Relaxed structures: I4/mcm Mo5Si3(110) on P-3m1 SrMg2Bi2(0001)

3 cells of Mo5Si3(110) on 5 of SrMg2Bi2(0001), with [001] along [11-20]; the film is strained by +1.6% and −2.0% in the plane and +0.1% along its normal. The learned potential PET-MAD placed the film on the substrate, for up to three pairs of terminations. DFT then relaxed up to 6 Å on each side of the interface, with the rest of the substrate held and the rest of the film rigid, and the same atoms of each slab alone.

The interface (30 Bi, 30 Mg, 60 Mo, 36 Si and 15 Sr atoms), relaxed in r2SCAN+rVV10:
171
Lattice="4.7958 0 0 -2.3979 20.7664 0 0 0 50.4" pbc="T T F"
Mg 2.395 1.388 7.203
Mg -0.003 5.541 7.203
Mg 2.395 9.694 7.203
Mg -0.003 13.848 7.203
Mg 2.395 18.001 7.203
Bi 0 2.771 7.774
Bi 2.398 6.924 7.774
Bi 0 11.077 7.774
Bi 2.398 15.231 7.774
Bi 0 19.384 7.774
Sr 0.004 0.002 9.903
Sr 2.402 4.156 9.903
Sr 0.004 8.309 9.903
Sr 2.402 12.462 9.903
Sr 0.004 16.616 9.903
Bi 2.398 1.384 11.933
Bi 0 5.538 11.933
Bi 2.398 9.691 11.933
Bi 0 13.844 11.933
Bi 2.398 17.998 11.933
Mg 0 2.769 12.893
Mg 2.398 6.922 12.893
Mg 0 11.075 12.893
Mg 2.398 15.229 12.893
Mg 0 19.382 12.893
Mg 2.398 1.384 14.883
Mg 0 5.538 14.883
Mg 2.398 9.691 14.883
Mg 0 13.844 14.883
Mg 2.398 17.998 14.883
Bi 0 2.769 15.844
Bi 2.398 6.922 15.844
Bi 0 11.075 15.844
Bi 2.398 15.229 15.844
Bi 0 19.382 15.844
Sr 0 0 17.858
Sr 2.398 4.153 17.858
Sr 0 8.307 17.858
Sr 2.398 12.46 17.858
Sr 0 16.613 17.858
Bi 2.398 1.384 19.872
Bi 0 5.538 19.872
Bi 2.398 9.691 19.872
Bi 0 13.844 19.872
Bi 2.398 17.998 19.872
Mg 0 2.769 20.832
Mg 2.398 6.922 20.832
Mg 0 11.075 20.832
Mg 2.398 15.229 20.832
Mg 0 19.382 20.832
Mg 2.398 1.384 22.822
Mg 0 5.538 22.822
Mg 2.398 9.691 22.822
Mg 0 13.844 22.822
Mg 2.398 17.998 22.822
Bi 0 2.769 23.783
Bi 2.398 6.922 23.783
Bi 0 11.075 23.783
Bi 2.398 15.229 23.783
Bi 0 19.382 23.783
Sr -0.116 8.249 25.75
Sr 2.364 12.465 25.743
Sr 0.159 0.023 25.823
Sr 2.314 4.268 25.784
Sr 0.153 16.62 25.921
Bi 2.684 1.599 27.741
Bi 2.176 9.609 27.696
Bi -0.004 13.759 27.825
Bi -0.338 5.692 27.925
Bi -2.046 18.015 28.071
Mg -0.195 10.993 28.256
Mg 0.287 2.867 28.512
Mg 0.455 19.768 28.786
Mg 1.983 7.094 29.003
Mg 2.355 14.61 29.118
Mo 3.147 2.648 30.711
Si 0.932 4.099 30.738
Mo 0.91 9.864 30.719
Si 3.242 11.072 30.686
Mo 0.768 12.385 30.709
Mo 3.345 5.216 30.764
Mo -1.579 16.706 30.83
Si 0.786 17.909 30.763
Mo -1.633 19.278 30.766
Mo 0.794 1.597 31.667
Mo 0.885 6.489 31.695
Mo 3.27 8.622 31.671
Mo 3.199 13.502 31.701
Mo 0.791 15.515 31.693
Mo 0.794 20.358 31.701
Si 3.237 1.761 33.033
Si 3.246 6.401 32.972
Si 0.835 8.703 32.961
Mo 2.038 11.021 33.049
Si 0.828 13.341 33.017
Mo -0.345 4.072 33.055
Mo 2.033 4.051 33.079
Mo -0.38 11.043 33.057
Si -1.592 15.628 33.074
Mo -0.382 17.944 33.09
Mo 2.001 17.942 33.082
Si -1.589 20.248 33.075
Mo 0.827 1.646 34.332
Mo 0.844 6.53 34.31
Mo 3.245 8.568 34.297
Mo 3.215 13.45 34.332
Mo 0.813 15.489 34.35
Mo 0.821 20.383 34.357
Si 0.829 4.087 35.341
Si 3.226 11.003 35.332
Si 0.813 17.935 35.349
Mo 3.231 2.698 35.44
Mo 3.24 5.486 35.397
Mo 0.836 9.604 35.399
Mo 0.819 12.399 35.426
Mo -1.58 16.551 35.444
Mo -1.583 19.319 35.452
Si 2.026 0.627 36.428
Si 4.424 0.627 36.429
Si -0.372 7.549 36.428
Si 2.026 7.549 36.429
Si -0.372 14.471 36.429
Si 2.026 14.471 36.428
Mo 0.827 2.715 37.435
Mo 0.828 5.462 37.431
Mo 3.224 9.637 37.435
Mo 3.226 12.384 37.431
Mo 0.826 16.56 37.435
Mo 0.828 19.306 37.431
Si 3.224 4.089 37.546
Si 0.827 11.011 37.546
Si -1.571 17.933 37.546
Mo 3.225 1.65 38.47
Mo 3.226 6.527 38.471
Mo 0.827 8.572 38.47
Mo 0.828 13.45 38.471
Mo -1.57 15.494 38.47
Mo -1.57 20.372 38.471
Si 0.823 1.752 39.828
Mo -0.376 4.09 39.819
Mo 2.027 4.087 39.82
Si 0.83 6.426 39.827
Si 3.221 8.674 39.828
Mo -0.371 11.009 39.82
Mo 2.022 11.012 39.819
Si 3.228 13.348 39.827
Si 0.823 15.596 39.828
Mo -0.376 17.934 39.819
Mo 2.027 17.931 39.82
Si 0.83 20.27 39.827
Mo 3.223 1.683 41.204
Mo 3.227 6.494 41.203
Mo 0.825 8.606 41.204
Mo 0.829 13.416 41.203
Mo -1.573 15.528 41.204
Mo -1.569 20.338 41.203
Mo 0.829 2.73 42.183
Si 3.227 4.089 42.206
Mo 0.827 5.455 42.184
Mo 3.227 9.653 42.183
Si 0.829 11.011 42.206
Mo 3.224 12.377 42.184
Mo 0.829 16.575 42.183
Si -1.569 17.933 42.206
Mo 0.827 19.299 42.184
Si 2.023 0.632 43.225
Si 4.42 0.629 43.217
Si -0.374 7.554 43.225
Si 2.022 7.551 43.217
Si -0.376 14.473 43.217
Si 2.023 14.477 43.225

The strained slab of I4/mcm Mo5Si3(110) alone (60 Mo and 36 Si atoms), relaxed in r2SCAN+rVV10:
96
Lattice="4.7958 0 0 -2.3979 20.7664 0 0 0 25.6" pbc="T T F"
Si 0.823 4.109 6.442
Si 3.221 11.031 6.442
Si 0.823 17.953 6.442
Mo 3.22 2.869 6.684
Mo 3.221 5.348 6.685
Mo 0.823 9.791 6.684
Mo 0.823 12.27 6.685
Mo -1.576 16.713 6.684
Mo -1.574 19.192 6.685
Mo 0.823 1.68 7.591
Mo 0.823 6.538 7.591
Mo 3.221 8.602 7.591
Mo 3.221 13.46 7.591
Mo 0.823 15.524 7.591
Mo 0.823 20.382 7.591
Si 3.22 1.78 8.906
Mo -0.364 4.109 8.914
Mo 2.009 4.109 8.914
Si 3.221 6.438 8.905
Si 0.822 8.703 8.906
Mo -0.389 11.031 8.914
Mo 2.034 11.031 8.914
Si 0.823 13.36 8.905
Si -1.576 15.625 8.906
Mo -0.364 17.953 8.914
Mo 2.009 17.953 8.914
Si -1.575 20.282 8.905
Mo 0.823 1.665 10.221
Mo 0.822 6.553 10.22
Mo 3.221 8.587 10.221
Mo 3.22 13.475 10.22
Mo 0.823 15.509 10.221
Mo 0.822 20.397 10.22
Si 0.823 4.108 11.204
Si 3.22 11.03 11.204
Si 0.823 17.953 11.204
Mo 3.221 2.715 11.284
Mo 3.22 5.502 11.283
Mo 0.823 9.637 11.284
Mo 0.822 12.424 11.283
Mo -1.575 16.559 11.284
Mo -1.576 19.346 11.283
Si 2.022 0.647 12.302
Si 4.419 0.647 12.303
Si -0.376 7.569 12.302
Si 2.021 7.569 12.303
Si -0.377 14.492 12.303
Si 2.022 14.491 12.302
Mo 0.822 2.736 13.309
Mo 0.823 5.482 13.305
Mo 3.22 9.658 13.309
Mo 3.221 12.404 13.305
Mo 0.822 16.58 13.309
Mo 0.823 19.326 13.305
Si 3.22 4.109 13.421
Si 0.822 11.031 13.421
Si -1.576 17.954 13.421
Mo 3.221 1.67 14.345
Mo 3.222 6.548 14.345
Mo 0.823 8.592 14.345
Mo 0.824 13.47 14.345
Mo -1.575 15.514 14.345
Mo -1.574 20.392 14.345
Si 0.818 1.772 15.703
Mo -0.381 4.11 15.694
Mo 2.023 4.107 15.694
Si 0.825 6.446 15.701
Si 3.216 8.694 15.703
Mo -0.375 11.029 15.694
Mo 2.017 11.033 15.694
Si 3.223 13.368 15.701
Si 0.818 15.616 15.703
Mo -0.381 17.955 15.694
Mo 2.023 17.952 15.694
Si 0.825 20.291 15.701
Mo 3.218 1.704 17.079
Mo 3.223 6.515 17.078
Mo 0.82 8.626 17.079
Mo 0.825 13.437 17.078
Mo -1.578 15.548 17.079
Mo -1.573 20.359 17.078
Mo 0.825 2.751 18.058
Si 3.222 4.109 18.081
Mo 0.822 5.475 18.059
Mo 3.222 9.673 18.058
Si 0.825 11.031 18.081
Mo 3.22 12.397 18.059
Mo 0.825 16.595 18.058
Si -1.573 17.953 18.081
Mo 0.822 19.319 18.059
Si 4.415 0.65 19.091
Si 2.019 0.653 19.099
Si -0.379 7.575 19.099
Si 2.018 7.572 19.091
Si -0.38 14.494 19.091
Si 2.019 14.497 19.099

The interface (30 Bi, 30 Mg, 60 Mo, 36 Si and 15 Sr atoms), relaxed in r2SCAN+rVV10:
171
Lattice="4.7958 0 0 -2.3979 20.7664 0 0 0 50.4" pbc="T T F"
Mg 2.395 1.388 7.088
Mg -0.003 5.541 7.088
Mg 2.395 9.694 7.088
Mg -0.003 13.848 7.088
Mg 2.395 18.001 7.088
Bi 0 2.771 7.66
Bi 2.398 6.924 7.66
Bi 0 11.077 7.66
Bi 2.398 15.231 7.66
Bi 0 19.384 7.66
Sr 0.004 0.002 9.788
Sr 2.402 4.156 9.788
Sr 0.004 8.309 9.788
Sr 2.402 12.462 9.788
Sr 0.004 16.616 9.788
Bi 2.398 1.384 11.818
Bi 0 5.538 11.818
Bi 2.398 9.691 11.818
Bi 0 13.844 11.818
Bi 2.398 17.998 11.818
Mg 0 2.769 12.779
Mg 2.398 6.922 12.779
Mg 0 11.075 12.779
Mg 2.398 15.229 12.779
Mg 0 19.382 12.779
Mg 2.398 1.384 14.769
Mg 0 5.538 14.769
Mg 2.398 9.691 14.769
Mg 0 13.844 14.769
Mg 2.398 17.998 14.769
Bi 0 2.769 15.73
Bi 2.398 6.922 15.73
Bi 0 11.075 15.73
Bi 2.398 15.229 15.73
Bi 0 19.382 15.73
Sr 0 0 17.743
Sr 2.398 4.153 17.743
Sr 0 8.307 17.743
Sr 2.398 12.46 17.743
Sr 0 16.613 17.743
Bi 2.398 1.384 19.757
Bi 0 5.538 19.757
Bi 2.398 9.691 19.757
Bi 0 13.844 19.757
Bi 2.398 17.998 19.757
Mg 0 2.769 20.718
Mg 2.398 6.922 20.718
Mg 0 11.075 20.718
Mg 2.398 15.229 20.718
Mg 0 19.382 20.718
Mg 2.398 1.384 22.708
Mg 0 5.538 22.708
Mg 2.398 9.691 22.708
Mg 0 13.844 22.708
Mg 2.398 17.998 22.708
Bi 0 2.769 23.669
Bi 2.398 6.922 23.669
Bi 0 11.075 23.669
Bi 2.398 15.229 23.669
Bi 0 19.382 23.669
Sr -0.109 16.567 25.614
Sr -2.232 20.718 25.551
Sr 2.133 12.62 25.699
Sr 2.587 4.167 25.829
Sr 0.089 8.3 25.753
Bi 2.241 17.987 27.293
Bi 2.924 1.101 27.723
Bi 2.509 9.952 27.668
Bi -0.67 14.031 27.924
Bi 0.414 5.566 28.085
Mg -0.182 19.083 28.458
Mg 2.848 7.2 28.81
Mg 0.077 11.27 28.769
Mg 1.553 15.748 28.988
Mg 1.434 2.832 29.182
Si 3.877 2.175 30.046
Si 1.371 9.1 30.02
Si -0.826 16.144 30.045
Mo 2.68 0.057 30.93
Mo 0.266 6.976 30.883
Si 0.421 12.705 30.95
Mo 2.842 13.968 30.941
Si -2.095 19.469 30.887
Mo 0.166 4.364 30.963
Si 2.609 5.606 31.014
Mo 2.719 11.221 30.974
Mo 0.33 18.134 31.046
Mo 0.348 1.096 31.885
Mo 2.62 3.238 31.922
Mo 2.728 8.043 31.87
Mo 0.239 10.242 31.861
Mo 0.443 15.047 31.941
Mo 2.666 17.074 31.974
Si 0.292 8.005 33.239
Si 2.715 1.068 33.262
Si 0.282 3.301 33.277
Mo 3.869 5.649 33.297
Mo 1.465 5.662 33.308
Si 2.695 10.229 33.262
Mo -0.852 12.569 33.269
Mo 1.54 12.578 33.288
Si 2.776 14.885 33.289
Si 0.306 17.182 33.325
Mo -0.891 19.507 33.278
Mo 1.521 19.514 33.302
Mo 0.317 1.169 34.618
Mo 2.694 3.213 34.628
Mo 2.702 8.094 34.598
Mo 0.302 10.126 34.604
Mo 0.333 15.006 34.621
Mo 2.719 17.059 34.62
Si 2.705 5.658 35.572
Si 0.309 12.566 35.566
Si -2.072 19.501 35.572
Mo 2.709 0.112 35.673
Mo 0.315 4.281 35.676
Mo 0.311 7.034 35.673
Mo 2.712 11.203 35.676
Mo 2.709 13.956 35.673
Mo 0.315 18.125 35.676
Si 1.511 2.196 36.682
Si 3.909 2.196 36.681
Si -0.887 9.118 36.682
Si 1.512 9.118 36.681
Si -0.886 16.04 36.681
Si 1.511 16.04 36.682
Mo 0.313 0.108 37.684
Mo 2.71 4.285 37.688
Mo 2.711 7.031 37.684
Mo 0.312 11.207 37.688
Mo 0.313 13.953 37.684
Mo -2.086 18.129 37.688
Si 0.312 5.658 37.8
Si 2.71 12.58 37.8
Si 0.312 19.502 37.8
Mo 2.712 1.177 38.733
Mo 0.312 3.217 38.732
Mo 0.314 8.099 38.733
Mo 2.71 10.139 38.732
Mo 2.712 15.021 38.733
Mo 0.312 17.061 38.732
Si 0.343 1.07 40.068
Si 2.678 3.324 40.071
Mo 1.502 5.654 40.075
Mo 3.917 5.66 40.075
Si 2.74 7.992 40.068
Si 0.28 10.246 40.071
Mo -0.896 12.576 40.075
Mo 1.519 12.582 40.075
Si 0.343 14.914 40.068
Si 2.678 17.169 40.071
Mo -0.879 19.504 40.075
Mo 1.502 19.498 40.075
Mo 2.793 1.153 41.447
Mo 0.395 8.075 41.447
Mo 2.793 14.997 41.447
Mo 0.23 3.24 41.454
Mo 2.628 10.162 41.454
Mo 0.23 17.084 41.454
Mo 0.357 0.128 42.385
Mo 2.683 4.282 42.382
Si 0.321 5.658 42.44
Mo 2.755 7.05 42.385
Mo 0.285 11.204 42.382
Si 2.719 12.58 42.44
Mo 0.357 13.972 42.385
Mo 2.683 18.126 42.382
Si 0.321 19.502 42.44
Si 1.52 2.203 43.343
Si -0.878 9.125 43.343
Si 1.52 16.047 43.343

The strained slab of I4/mcm Mo5Si3(110) alone (60 Mo and 36 Si atoms), relaxed in r2SCAN+rVV10:
96
Lattice="4.7958 0 0 -2.3979 20.7664 0 0 0 26.88" pbc="T T F"
Si 3.925 2.191 6.778
Si 1.527 9.113 6.778
Si -0.871 16.035 6.778
Si 2.727 5.652 7.617
Si 0.329 12.574 7.617
Si -2.069 19.496 7.617
Mo 2.764 0.134 7.772
Mo 0.292 4.246 7.771
Mo 0.366 7.056 7.772
Mo 2.69 11.168 7.771
Mo 2.764 13.978 7.772
Mo 0.292 18.091 7.771
Mo 0.436 1.179 8.675
Mo 2.62 3.202 8.676
Mo 2.833 8.101 8.675
Mo 0.222 10.124 8.676
Mo 0.436 15.024 8.675
Mo 2.619 17.046 8.676
Mo 3.909 5.64 10.03
Mo 1.544 5.663 10.03
Mo -0.854 12.585 10.03
Mo 1.511 12.562 10.03
Mo -0.887 19.484 10.03
Mo 1.544 19.507 10.03
Si 2.757 1.048 10.062
Si 0.298 3.333 10.062
Si 0.359 7.971 10.062
Si 2.696 10.255 10.062
Si 2.757 14.893 10.062
Si 0.298 17.177 10.062
Mo 0.34 1.162 11.361
Mo 2.716 3.219 11.362
Mo 2.738 8.084 11.361
Mo 0.318 10.141 11.362
Mo 0.34 15.006 11.361
Mo 2.716 17.063 11.362
Si 2.727 5.651 12.327
Si 0.329 12.573 12.327
Si -2.069 19.495 12.327
Mo 2.725 0.105 12.43
Mo 0.331 4.274 12.432
Mo 0.327 7.027 12.43
Mo 2.728 11.196 12.432
Mo 2.725 13.949 12.43
Mo 0.331 18.118 12.432
Si 1.527 2.189 13.438
Si 3.925 2.189 13.437
Si -0.871 9.111 13.438
Si 1.528 9.111 13.437
Si -0.87 16.033 13.437
Si 1.527 16.034 13.438
Mo 0.329 0.102 14.441
Mo 2.726 4.278 14.444
Mo 2.727 7.024 14.441
Mo 0.328 11.2 14.444
Mo 0.329 13.946 14.441
Mo -2.07 18.122 14.444
Si 0.328 5.651 14.556
Si 2.726 12.573 14.556
Si 0.328 19.496 14.556
Mo 2.728 1.17 15.489
Mo 0.328 3.21 15.488
Mo 0.33 8.092 15.489
Mo 2.726 10.132 15.488
Mo 2.728 15.015 15.489
Mo 0.328 17.055 15.488
Si 0.359 1.063 16.825
Si 2.694 3.317 16.828
Mo 1.518 5.647 16.831
Mo 3.933 5.653 16.832
Si 2.756 7.985 16.825
Si 0.296 10.24 16.828
Mo -0.88 12.569 16.831
Mo 1.535 12.575 16.832
Si 0.359 14.907 16.825
Si 2.694 17.162 16.828
Mo -0.863 19.497 16.832
Mo 1.518 19.491 16.831
Mo 2.809 1.146 18.203
Mo 0.246 3.233 18.21
Mo 0.411 8.068 18.203
Mo 2.644 10.155 18.21
Mo 2.809 14.99 18.203
Mo 0.246 17.077 18.21
Mo 0.373 0.121 19.141
Mo 2.699 4.275 19.139
Mo 2.771 7.043 19.141
Mo 0.301 11.197 19.139
Mo 0.373 13.966 19.141
Mo 2.699 18.119 19.139
Si 0.337 5.651 19.197
Si 2.735 12.573 19.197
Si 0.337 19.495 19.197
Si 1.536 2.196 20.099
Si -0.862 9.118 20.099
Si 1.536 16.04 20.099

The interface (30 Bi, 30 Mg, 60 Mo, 36 Si and 15 Sr atoms), relaxed in r2SCAN+rVV10:
171
Lattice="4.7958 0 0 -2.3979 20.7664 0 0 0 50.4" pbc="T T F"
Mg 2.395 1.388 7.246
Mg -0.003 5.541 7.246
Mg 2.395 9.694 7.246
Mg -0.003 13.848 7.246
Mg 2.395 18.001 7.246
Bi 0 2.771 7.818
Bi 2.398 6.924 7.818
Bi 0 11.077 7.818
Bi 2.398 15.231 7.818
Bi 0 19.384 7.818
Sr 0.004 0.002 9.946
Sr 2.402 4.156 9.946
Sr 0.004 8.309 9.946
Sr 2.402 12.462 9.946
Sr 0.004 16.616 9.946
Bi 2.398 1.384 11.976
Bi 0 5.538 11.976
Bi 2.398 9.691 11.976
Bi 0 13.844 11.976
Bi 2.398 17.998 11.976
Mg 0 2.769 12.937
Mg 2.398 6.922 12.937
Mg 0 11.075 12.937
Mg 2.398 15.229 12.937
Mg 0 19.382 12.937
Mg 2.398 1.384 14.927
Mg 0 5.538 14.927
Mg 2.398 9.691 14.927
Mg 0 13.844 14.927
Mg 2.398 17.998 14.927
Bi 0 2.769 15.888
Bi 2.398 6.922 15.888
Bi 0 11.075 15.888
Bi 2.398 15.229 15.888
Bi 0 19.382 15.888
Sr 0 0 17.901
Sr 2.398 4.153 17.901
Sr 0 8.307 17.901
Sr 2.398 12.46 17.901
Sr 0 16.613 17.901
Bi 2.398 1.384 19.915
Bi 0 5.538 19.915
Bi 2.398 9.691 19.915
Bi 0 13.844 19.915
Bi 2.398 17.998 19.915
Mg 0 2.769 20.876
Mg 2.398 6.922 20.876
Mg 0 11.075 20.876
Mg 2.398 15.229 20.876
Mg 0 19.382 20.876
Mg 2.398 1.384 22.866
Mg 0 5.538 22.866
Mg 2.398 9.691 22.866
Mg 0 13.844 22.866
Mg 2.398 17.998 22.866
Bi 0 2.769 23.827
Bi 2.398 6.922 23.827
Bi 0 11.075 23.827
Bi 2.398 15.229 23.827
Bi 0 19.382 23.827
Sr 2.399 4.212 25.739
Sr -0.022 8.264 25.773
Sr -2.362 20.752 25.79
Sr 2.306 12.431 25.851
Sr 0.111 16.6 25.983
Bi -0.004 5.599 27.616
Bi 2.44 1.34 27.735
Bi 2.342 9.55 27.789
Bi -0.248 13.795 27.902
Mg 0.003 2.884 28.227
Bi 2.688 17.969 28.284
Mg -0.096 11.066 28.663
Mg 2.39 6.507 28.968
Mg 0.299 19.53 29.072
Mg 2.077 14.265 29.38
Si 3.044 9.33 30.539
Si 3.055 2.505 30.584
Si -1.697 16.444 30.584
Si 0.665 16.388 30.649
Si 0.634 2.52 30.719
Si 0.648 9.325 30.669
Mo -0.531 14.199 31.442
Mo 1.868 4.631 31.635
Si -0.532 5.946 31.601
Si 1.866 12.797 31.637
Mo 1.86 18.495 31.562
Si -0.572 19.815 31.65
Mo 4.239 0.413 31.675
Mo 1.862 7.273 31.694
Mo -0.537 11.405 31.669
Mo 1.86 1.434 32.645
Mo 1.869 10.429 32.612
Mo 1.868 15.284 32.622
Mo 4.245 3.57 32.676
Mo -0.552 8.327 32.667
Mo -0.535 17.375 32.665
Si -0.533 15.16 33.932
Si 4.253 1.353 34
Si 1.84 3.623 33.992
Mo 0.636 5.942 33.999
Mo 3.051 5.935 34.005
Si 1.845 8.267 34.01
Si -0.535 10.54 33.996
Mo 0.669 12.859 33.966
Mo 3.053 12.863 33.963
Si 1.853 17.475 33.961
Mo -1.744 19.79 33.985
Mo 0.643 19.787 33.982
Mo 1.853 1.466 35.334
Mo 4.247 3.494 35.343
Mo -0.546 8.384 35.326
Mo 1.854 10.421 35.328
Mo 1.854 15.315 35.305
Mo -0.549 17.323 35.33
Si -0.546 5.937 36.267
Si 1.852 12.859 36.267
Si -0.546 19.782 36.267
Mo 4.248 0.392 36.381
Mo 1.853 4.561 36.383
Mo 1.85 7.314 36.381
Mo -0.545 11.483 36.383
Mo -0.548 14.236 36.381
Mo 1.853 18.405 36.383
Si 0.653 2.475 37.389
Si 3.05 2.476 37.39
Si 0.652 9.398 37.39
Si 3.051 9.398 37.389
Si -1.746 16.32 37.39
Si 0.653 16.32 37.389
Mo 1.853 0.393 38.39
Mo 4.25 4.562 38.392
Mo -0.545 7.315 38.39
Mo 1.852 11.484 38.392
Mo 1.853 14.238 38.39
Mo -0.545 18.406 38.392
Si 1.851 5.939 38.473
Si -0.547 12.861 38.473
Si 1.851 19.783 38.473
Mo 4.251 1.449 39.443
Mo 1.853 3.506 39.443
Mo 1.853 8.371 39.443
Mo -0.545 10.428 39.443
Mo -0.545 15.293 39.443
Mo 1.853 17.35 39.443
Si 1.851 1.368 40.776
Si 4.247 3.589 40.777
Mo 0.662 5.937 40.77
Mo 3.041 5.94 40.771
Si -0.546 8.29 40.776
Si 1.849 10.511 40.777
Mo 0.643 12.863 40.771
Mo 3.06 12.859 40.77
Si 1.851 15.212 40.776
Si -0.549 17.433 40.777
Mo -1.755 19.785 40.771
Mo 0.662 19.781 40.77
Mo 4.251 1.388 42.117
Mo 1.854 3.571 42.118
Mo 1.853 8.31 42.117
Mo -0.544 10.493 42.118
Mo -0.545 15.232 42.117
Mo 1.854 17.415 42.118
Mo 1.855 0.269 42.98
Mo 4.25 4.699 42.98
Mo -0.543 7.191 42.98
Mo 1.852 11.621 42.98
Mo 1.855 14.114 42.98
Mo -0.546 18.543 42.98
Si 1.854 5.939 43.188
Si -0.544 12.861 43.188
Si 1.854 19.783 43.188

The strained slab of I4/mcm Mo5Si3(110) alone (60 Mo and 36 Si atoms), relaxed in r2SCAN+rVV10:
96
Lattice="4.7958 0 0 -2.3979 20.7664 0 0 0 25.92" pbc="T T F"
Si 0.656 2.457 6.706
Si 3.054 2.457 6.703
Si 0.656 9.379 6.703
Si 3.054 9.379 6.706
Si -1.742 16.301 6.703
Si 0.656 16.301 6.706
Si -0.542 5.917 7.634
Si 1.856 12.839 7.634
Si -0.542 19.762 7.634
Mo 4.254 0.355 7.738
Mo 1.855 4.558 7.738
Mo 1.856 7.277 7.738
Mo -0.542 11.48 7.738
Mo -0.542 14.199 7.738
Mo 1.855 18.402 7.738
Mo 1.856 1.391 8.715
Mo 4.253 3.522 8.715
Mo -0.542 8.313 8.715
Mo 1.856 10.444 8.715
Mo 1.856 15.236 8.715
Mo -0.542 17.366 8.715
Mo 3.067 5.917 10.05
Mo 0.669 12.839 10.05
Mo -1.729 19.761 10.05
Si 4.254 1.317 10.063
Si 1.855 3.596 10.063
Mo 0.644 5.918 10.05
Si 1.856 8.24 10.063
Si -0.543 10.518 10.063
Mo 3.042 12.84 10.05
Si -0.542 15.162 10.063
Si 1.855 17.44 10.063
Mo 0.644 19.762 10.05
Mo 1.855 1.446 11.395
Mo 4.254 3.467 11.396
Mo -0.543 8.368 11.395
Mo 1.856 10.389 11.396
Mo 1.855 15.29 11.395
Mo -0.542 17.311 11.396
Si -0.542 5.917 12.339
Si 1.856 12.839 12.339
Si -0.542 19.761 12.339
Mo 4.252 0.371 12.453
Mo 1.858 4.54 12.455
Mo 1.854 7.294 12.453
Mo -0.54 11.463 12.455
Mo -0.544 14.216 12.453
Mo 1.857 18.385 12.455
Si 0.657 2.455 13.46
Si 3.054 2.456 13.461
Si 0.656 9.378 13.461
Si 3.055 9.377 13.46
Si -1.742 16.3 13.461
Si 0.657 16.3 13.46
Mo 1.857 0.373 14.462
Mo 4.255 4.542 14.464
Si 1.855 5.919 14.544
Mo -0.541 7.295 14.462
Mo 1.857 11.464 14.464
Si -0.543 12.841 14.544
Mo 1.857 14.218 14.462
Mo -0.541 18.386 14.464
Si 1.855 19.763 14.544
Mo 4.255 1.429 15.515
Mo 1.857 3.486 15.514
Mo 1.857 8.351 15.515
Mo -0.541 10.408 15.514
Mo -0.541 15.273 15.515
Mo 1.857 17.33 15.514
Si 1.856 1.348 16.847
Si 4.251 3.569 16.849
Mo 0.666 5.917 16.842
Mo 3.045 5.92 16.842
Si -0.542 8.27 16.847
Si 1.853 10.491 16.849
Mo 0.647 12.842 16.842
Mo 3.064 12.839 16.842
Si 1.856 15.192 16.847
Si -0.545 17.413 16.849
Mo -1.751 19.765 16.842
Mo 0.666 19.761 16.842
Mo 4.255 1.368 18.189
Mo 1.858 3.551 18.19
Mo 1.857 8.29 18.189
Mo -0.54 10.473 18.19
Mo -0.54 15.212 18.189
Mo 1.858 17.395 18.19
Mo 1.859 0.249 19.052
Mo 4.254 4.679 19.051
Mo -0.539 7.171 19.052
Mo 1.856 11.601 19.051
Mo 1.859 14.094 19.052
Mo -0.542 18.523 19.051
Si 1.858 5.919 19.26
Si -0.54 12.841 19.26
Si 1.858 19.763 19.26
